Relaxed structures: I41md NbP(001) on F-43m ZnSe(110)

6 cells of NbP(001) on 3 of ZnSe(110), with [010] along [1-1-2]; the film is strained by +3.7% and −2.3% in the plane and −0.5% along its normal. The learned potential PET-MAD placed the film on the substrate, for up to three pairs of terminations. DFT then relaxed up to 6 Å on each side of the interface, with the rest of the substrate held and the rest of the film rigid, and the same atoms of each slab alone.

The interface (30 Nb, 30 P, 30 Se and 30 Zn atoms), relaxed in r2SCAN+rVV10:
120
Lattice="3.9914 5.6447 0 -7.9828 5.6447 0 0 0 46.08" pbc="T T F"
Se -3.995 4.356 6.813
Se -0.003 4.356 6.813
Se -3.995 10.001 6.813
Zn -2 3.236 7.445
Zn 1.991 3.236 7.445
Zn -2 8.88 7.445
Zn -3.991 5.633 8.882
Zn 0.001 5.633 8.882
Zn -3.991 11.277 8.882
Se -5.988 7.052 8.983
Se -1.996 7.052 8.983
Se 1.995 7.052 8.983
Se -3.991 4.252 10.938
Se 0 4.252 10.938
Se -3.991 9.897 10.938
Zn -1.994 2.833 10.981
Zn 1.997 2.833 10.981
Zn -1.994 8.478 10.981
Zn 0 0 12.951
Se -1.996 1.411 12.951
Zn -3.991 5.645 12.951
Zn 0 5.645 12.951
Se -5.987 7.056 12.951
Se -1.996 7.056 12.951
Zn -1.996 2.822 14.947
Zn 1.996 2.822 14.947
Se -3.991 4.234 14.947
Se 0 4.234 14.947
Zn -1.996 8.467 14.947
Se -3.991 9.878 14.947
Zn 0 0 16.942
Se -1.996 1.411 16.942
Zn -3.991 5.645 16.942
Zn 0 5.645 16.942
Se -5.987 7.056 16.942
Se -1.996 7.056 16.942
Zn -1.996 2.822 18.938
Zn 1.996 2.822 18.938
Se -3.991 4.234 18.938
Se 0 4.234 18.938
Zn -1.996 8.467 18.938
Se -3.991 9.878 18.938
Zn -0.013 0.019 20.91
Zn -3.933 5.69 20.893
Se -5.979 7.024 20.905
Se 1.973 7.037 20.942
Se -1.947 7.1 20.942
Zn -0.012 5.622 20.952
Zn -1.927 8.686 22.793
Zn -2.037 2.772 22.939
Se -0.015 4.17 22.935
Se -3.89 4.372 22.915
Zn -6.01 8.408 22.902
Se -4.06 9.871 22.86
Se -6.307 7.054 24.968
Se -2.047 7.651 24.99
Zn -3.178 5.427 25.07
Zn -3.51 10.531 25.154
Se -2.171 1.758 25.322
Zn -0.347 4.497 25.34
Nb 0.125 2.206 27.037
Nb -0.443 6.838 27.015
Nb -2.429 3.934 27.144
Nb 2.095 5.064 27.081
Nb -5.221 5.923 27.087
Nb -3.124 8.754 27.095
P -2.85 6.335 27.944
P -5.484 8.326 27.949
P -4.796 3.575 27.962
P -7.533 5.461 27.967
P -2.163 1.653 28.147
P -0.157 4.524 28.062
Nb -6.495 6.872 29.834
Nb -1.831 7.798 29.833
Nb -1.156 3.12 29.926
Nb -3.821 4.988 29.854
Nb 0.82 5.909 29.929
Nb -4.497 9.708 29.863
P -0.825 0.751 30.839
P -3.508 2.641 30.832
P 1.176 3.563 30.833
P -6.157 4.514 30.801
P -1.517 5.464 30.833
P -4.161 7.342 30.802
Nb -2.164 1.696 32.748
Nb -4.825 3.578 32.748
Nb -0.169 4.518 32.748
Nb -7.486 5.459 32.748
Nb -2.83 6.4 32.748
Nb -5.491 8.281 32.748
P 0.165 2.166 33.673
P -2.496 4.048 33.673
P 2.161 4.988 33.673
P -5.157 5.929 33.673
P -0.5 6.87 33.673
P -3.161 8.751 33.673
Nb -0.83 0.755 35.54
Nb -3.491 2.636 35.54
Nb 1.166 3.577 35.54
Nb -6.152 4.518 35.54
Nb -1.495 5.459 35.54
Nb -4.156 7.34 35.54
P -1.163 3.107 36.508
P -3.824 4.989 36.508
P 0.833 5.93 36.508
P -6.485 6.87 36.508
P -1.828 7.811 36.508
P -4.489 9.693 36.508
Nb 0.169 2.164 38.459
Nb -2.491 4.046 38.459
Nb 2.165 4.987 38.459
Nb -5.152 5.927 38.459
Nb -0.496 6.868 38.459
Nb -3.157 8.75 38.459
P -2.161 1.694 39.32
P -4.822 3.575 39.32
P -0.165 4.516 39.32
P -7.483 5.457 39.32
P -2.826 6.398 39.32
P -5.487 8.279 39.32

The strained slab of I41md NbP(001) alone (30 Nb and 30 P atoms), relaxed in r2SCAN+rVV10:
60
Lattice="3.9914 5.6447 0 -7.9828 5.6447 0 0 0 25.6" pbc="T T F"
Nb 0.129 2.243 6.657
Nb -2.364 4.005 6.677
Nb 2.125 5.065 6.658
Nb -0.368 6.828 6.677
Nb -5.13 5.962 6.824
Nb -3.135 8.784 6.824
P -4.735 3.566 7.352
P -7.503 5.523 7.413
P -2.739 6.388 7.353
P -5.507 8.345 7.414
P -2.114 1.712 7.583
P -0.118 4.534 7.583
Nb -3.782 5.008 9.333
Nb -1.786 7.831 9.333
Nb -1.126 3.13 9.424
Nb 0.87 5.952 9.424
Nb -6.459 6.902 9.357
Nb -4.463 9.724 9.357
P -0.783 0.771 10.335
P -3.471 2.672 10.325
P 1.213 3.594 10.335
P -6.114 4.541 10.307
P -1.476 5.494 10.325
P -4.118 7.363 10.307
Nb -2.126 1.721 12.241
Nb -4.787 3.602 12.241
Nb -0.13 4.543 12.241
Nb -7.448 5.484 12.241
Nb -2.791 6.425 12.241
Nb -5.452 8.306 12.241
P 0.204 2.191 13.166
P -2.457 4.072 13.166
P 2.2 5.013 13.166
P -5.118 5.954 13.166
P -0.461 6.895 13.166
P -3.122 8.776 13.166
Nb -0.791 0.779 15.033
Nb -3.452 2.661 15.033
Nb 1.205 3.602 15.033
Nb -6.113 4.543 15.033
Nb -1.456 5.484 15.033
Nb -4.117 7.365 15.033
P -1.124 3.132 16.001
P -3.785 5.014 16.001
P 0.872 5.954 16.001
P -6.446 6.895 16.001
P -1.789 7.836 16.001
P -4.45 9.717 16.001
Nb 0.208 2.189 17.952
Nb -2.453 4.071 17.952
Nb 2.204 5.011 17.952
Nb -5.114 5.952 17.952
Nb -0.457 6.893 17.952
Nb -3.118 8.774 17.952
P -2.122 1.718 18.813
P -4.783 3.6 18.813
P -0.126 4.541 18.813
P -7.444 5.482 18.813
P -2.788 6.422 18.813
P -5.448 8.304 18.813
